Relaxed structures from a DFT study of an O vacancy holding one H in amorphous InGaZnO4 of low density (5.24 g/cm³)

They can include metastable forms and reference structures, such as a clean host or a free molecule. Learned potentials proposed many of the starting structures, and made any amorphous part.

A periodic cell (Ga24HIn24O95Zn24, charge +1), relaxed in r2SCAN:
168
Lattice="13.4899 0 0 0 13.4899 0 0 0 13.4899" pbc="T T T"
O 11.582 8.297 0.03
In 4.835 2.952 0.124
Ga 0.142 4.166 0.071
O 10.127 11.298 0.297
O 5.613 0.841 0.472
Zn 8.175 11.793 0.513
In 7.471 1.849 0.575
O 6.977 10.276 0.6
O 9.455 2.252 0.694
O 2.974 2.187 0.78
Ga 7.681 7.476 0.867
O 7.902 5.642 1.005
O 0.443 9.161 1.396
In 3.824 0.246 1.518
O 2.537 6.647 1.511
O 10.667 4.598 1.6
O 6.242 3.183 1.704
Zn 0.671 6.184 1.675
Ga 12.248 8.494 1.737
O 0.657 4.132 1.827
O 3.271 10.376 1.764
Zn 11.717 0.39 1.886
Zn 2.272 8.693 1.968
Ga 10.352 11.086 2.202
Ga 10.034 2.984 2.312
Ga 7.276 10.063 2.384
O 7.867 8.289 2.511
O 8.536 11.391 2.512
O 12.619 6.905 2.599
O 10.851 9.371 2.623
In 1.856 2.714 2.717
O 11.469 2.005 2.841
In 7.059 4.754 2.784
O 5.543 6.359 2.755
Ga 11.312 5.664 2.948
O 11.468 12.315 2.895
O 2.459 0.725 2.984
In 3.536 5.819 3.246
O 8.612 3.289 3.345
O 5.708 9.847 3.295
Ga 4.113 10.887 3.313
O 4.555 12.687 3.272
O 3.42 3.775 3.538
O 3.468 8.003 3.534
Ga 5.383 8.022 3.547
Zn 9.517 8.377 3.65
O 10.237 6.659 4.138
O 0.562 2.196 4.27
O 12.034 4.591 4.258
Ga 3.554 0.358 4.425
Ga 12.319 2.786 4.35
O 7.373 5.226 4.792
O 3.174 10.509 4.819
Zn 11.529 12.242 4.903
Zn 8.672 3.595 5.197
O 4.414 1.738 5.261
Zn 3.078 8.683 5.322
H 10.202 13.189 5.328
O 3.797 5.557 5.362
O 5.667 7.945 5.362
O 8.654 9.027 5.365
Ga 3.896 3.551 5.467
Zn 8.831 6.343 5.6
O 13.44 12.341 5.602
O 11.889 1.824 5.829
In 0.381 0.843 5.882
In 11.69 5.992 5.929
O 11.399 10.539 5.873
Zn 1.941 11.572 5.888
O 2.708 13.343 5.984
In 5.728 5.902 6.147
O 9.961 4.817 6.177
Ga 7.093 8.642 6.319
Zn 10.248 0.986 6.489
O 5.519 3.867 6.516
Ga 10.147 9.409 6.499
O 2.393 3.602 6.589
O 2.396 7.601 6.639
Zn 1.982 5.598 6.691
O 8.833 2.482 6.754
O 13.477 5.772 6.825
O 10.737 7.699 6.876
Zn 4.282 0.827 7.031
O 7.528 6.892 6.98
Zn 12.984 10.905 7.01
O 1.34 10.323 7.204
O 6.167 0.731 7.597
In 6.867 2.745 7.614
O 6.453 9.597 7.711
O 0.676 1.416 7.777
Ga 9.897 4.058 7.859
Ga 1.645 8.673 7.901
Ga 2.029 2.636 8.108
O 9.553 10.123 8.115
O 10.311 0.083 8.183
Zn 10.558 11.766 8.399
O 5.22 6.652 8.481
O 3.531 1.682 8.597
O 8.162 4.346 8.606
Zn 13.049 6.285 8.609
O 2.241 5.588 8.698
O 10.902 5.597 8.653
O 11.087 2.961 8.808
Zn 10.401 7.476 8.812
O 0.121 8.177 8.767
Zn 5.047 8.856 8.836
O 12.303 11.103 8.808
In 7.229 6.269 9.043
Zn 12.952 2.175 9.055
Ga 6.868 0.114 9.156
Ga 3.581 6.605 9.306
O 3.116 8.511 9.257
In 7.896 9.762 9.325
O 5.904 3.17 9.526
O 8.656 7.664 9.626
O 7.599 11.993 9.603
O 1.15 3.106 9.659
O 8.113 1.367 9.764
In 10.226 1.252 9.907
Ga 4.63 1.967 10.024
In 12.691 9.599 10.079
Zn 11.196 4.512 10.262
O 6.267 8.799 10.32
O 5.453 0.321 10.385
O 13.005 5.562 10.443
O 12.218 1.2 10.587
In 7.744 3.321 10.582
In 1.493 4.904 10.574
O 11.095 8.285 10.652
O 7.524 5.513 11.048
O 3.032 6.396 11.133
Zn 2.203 8.334 11.107
O 9.783 3.132 11.205
Ga 8.471 12.211 11.199
O 10.146 12.909 11.214
Zn 9.071 6.802 11.377
O 8.565 10.353 11.425
O 0.351 8.522 11.531
O 3.926 2.279 11.701
O 10.575 5.678 11.906
In 12.339 6.973 11.957
O 12.074 10.701 11.997
O 5.192 10.945 12.086
Ga 12.667 1.423 12.291
In 6.583 9.328 12.264
In 5.456 12.99 12.265
O 0.993 1.008 12.4
O 1.567 3.908 12.426
In 10.238 9.417 12.397
O 1.566 10.973 12.362
Ga 2.298 2.259 12.49
O 6.839 3.155 12.52
Ga 11.238 12.239 12.535
Zn 1.544 12.763 12.451
O 7.617 13.042 12.658
O 3.14 8.632 12.793
In 6.607 5.32 12.865
O 8.602 8.064 12.855
O 12.272 3.052 13.039
Zn 0.188 9.792 13.049
In 10.321 3.949 13.058
In 3.775 6.771 13.222
In 3.475 10.625 13.201
O 3.451 12.83 13.197
O 4.641 4.96 13.286
O 6.011 7.473 13.349
O 13.39 5.945 13.39
O 12.041 0.109 13.48

A periodic cell (Ga24HIn24O95Zn24, charge +1), relaxed in HSE06:
168
Lattice="13.4899 0 0 0 13.4899 0 0 0 13.4899" pbc="T T T"
O 11.589 8.299 0.023
In 4.824 2.986 0.092
Ga 0.138 4.15 0.053
O 10.135 11.293 0.306
O 5.634 0.876 0.473
Zn 8.182 11.774 0.517
In 7.44 1.938 0.642
O 7.032 10.223 0.608
O 9.422 2.275 0.689
O 2.988 2.205 0.769
Ga 7.686 7.503 0.854
O 7.88 5.666 0.998
O 0.438 9.169 1.393
In 3.854 0.285 1.519
O 2.546 6.643 1.514
O 10.652 4.598 1.597
O 6.187 3.241 1.715
Zn 0.681 6.16 1.651
Ga 12.255 8.487 1.729
O 0.664 4.107 1.802
O 3.277 10.373 1.772
Zn 11.726 0.37 1.889
Zn 2.262 8.703 1.976
Ga 10.354 11.074 2.202
Ga 10.018 2.988 2.304
Ga 7.29 10.053 2.398
O 7.891 8.287 2.508
O 8.543 11.382 2.522
O 12.63 6.893 2.575
O 10.864 9.365 2.62
In 1.849 2.718 2.733
O 11.442 1.996 2.823
In 7.064 4.791 2.769
O 5.537 6.375 2.768
Ga 11.328 5.657 2.934
O 11.472 12.298 2.897
O 2.507 0.762 2.987
In 3.545 5.823 3.246
O 8.583 3.278 3.321
O 5.707 9.848 3.278
Ga 4.118 10.902 3.311
O 4.566 12.698 3.255
O 3.454 7.994 3.538
O 3.371 3.8 3.558
Ga 5.359 8.036 3.553
Zn 9.534 8.359 3.643
O 10.276 6.651 4.138
O 0.531 2.155 4.249
O 12.033 4.572 4.242
Ga 12.299 2.768 4.324
Ga 3.593 0.375 4.427
O 7.42 5.259 4.758
O 3.169 10.506 4.8
Zn 11.54 12.194 4.9
Zn 8.658 3.608 5.181
O 4.425 1.762 5.272
O 3.849 5.562 5.346
Zn 3.029 8.686 5.308
H 10.195 13.138 5.346
O 5.689 7.945 5.35
O 8.661 9.003 5.371
Ga 3.909 3.569 5.477
Zn 8.871 6.372 5.642
O 13.453 12.341 5.615
O 11.85 1.808 5.798
In 0.307 0.843 5.879
In 11.689 5.972 5.905
O 11.423 10.499 5.884
Zn 1.977 11.579 5.912
O 2.803 13.309 5.987
In 5.78 5.891 6.071
O 9.967 4.805 6.178
Ga 7.095 8.639 6.322
Zn 10.208 0.975 6.494
O 5.56 3.882 6.503
Ga 10.149 9.394 6.503
O 2.414 3.631 6.599
O 2.357 7.602 6.628
O 8.806 2.485 6.737
Zn 1.963 5.607 6.719
O 13.448 5.77 6.824
O 10.687 7.66 6.855
Zn 4.298 0.792 7.038
O 7.502 6.877 6.984
Zn 13.007 10.891 7.023
O 1.364 10.318 7.212
O 6.179 0.733 7.62
In 6.862 2.741 7.618
O 0.676 1.43 7.742
O 6.462 9.595 7.707
Ga 9.888 4.05 7.859
Ga 1.643 8.668 7.914
Ga 2.036 2.633 8.091
O 9.554 10.113 8.112
O 10.304 0.081 8.195
Zn 10.565 11.761 8.402
O 3.533 1.683 8.592
O 8.157 4.331 8.613
Zn 13.021 6.3 8.606
O 5.225 6.687 8.58
O 2.245 5.605 8.718
O 10.882 5.59 8.661
O 11.074 2.955 8.806
Zn 10.359 7.459 8.804
O 0.098 8.191 8.752
Zn 5.059 8.845 8.847
O 12.306 11.09 8.815
In 7.223 6.239 9.04
Zn 12.957 2.169 9.052
Ga 6.875 0.116 9.179
Ga 3.574 6.615 9.349
O 3.1 8.513 9.264
In 7.896 9.773 9.319
O 5.916 3.142 9.532
O 1.143 3.122 9.622
O 8.621 7.654 9.618
O 7.614 11.998 9.603
O 8.118 1.362 9.797
In 10.224 1.251 9.909
Ga 4.629 1.953 10.021
In 12.668 9.585 10.079
Zn 11.183 4.512 10.263
O 6.267 8.896 10.332
O 5.449 0.311 10.402
O 13 5.57 10.44
O 12.21 1.211 10.588
In 7.741 3.311 10.598
In 1.473 4.903 10.56
O 11.086 8.273 10.653
O 7.523 5.502 11.044
Zn 2.195 8.353 11.122
O 9.775 3.138 11.21
O 2.993 6.4 11.155
Ga 8.478 12.199 11.202
O 10.143 12.918 11.23
Zn 9.069 6.795 11.372
O 8.594 10.347 11.416
O 0.334 8.528 11.521
O 3.919 2.289 11.69
O 10.578 5.67 11.915
In 12.334 6.97 11.958
O 12.06 10.699 11.993
O 5.196 10.959 12.162
Ga 12.671 1.408 12.289
In 6.584 9.347 12.269
In 5.47 12.996 12.283
O 0.998 1.007 12.386
O 1.545 3.89 12.395
In 10.242 9.408 12.394
O 1.582 10.977 12.378
Zn 1.585 12.77 12.449
Ga 2.298 2.258 12.49
O 6.834 3.187 12.54
Ga 11.229 12.234 12.538
O 7.602 12.987 12.65
O 8.623 8.055 12.848
O 3.153 8.639 12.797
In 6.606 5.354 12.854
O 12.268 3.034 13.038
Zn 0.183 9.802 13.039
In 10.332 3.94 13.052
O 4.644 4.986 13.246
In 3.76 6.778 13.219
In 3.471 10.629 13.223
O 3.472 12.844 13.224
O 6.022 7.487 13.332
O 13.381 5.926 13.375
O 12.051 0.096 13.476
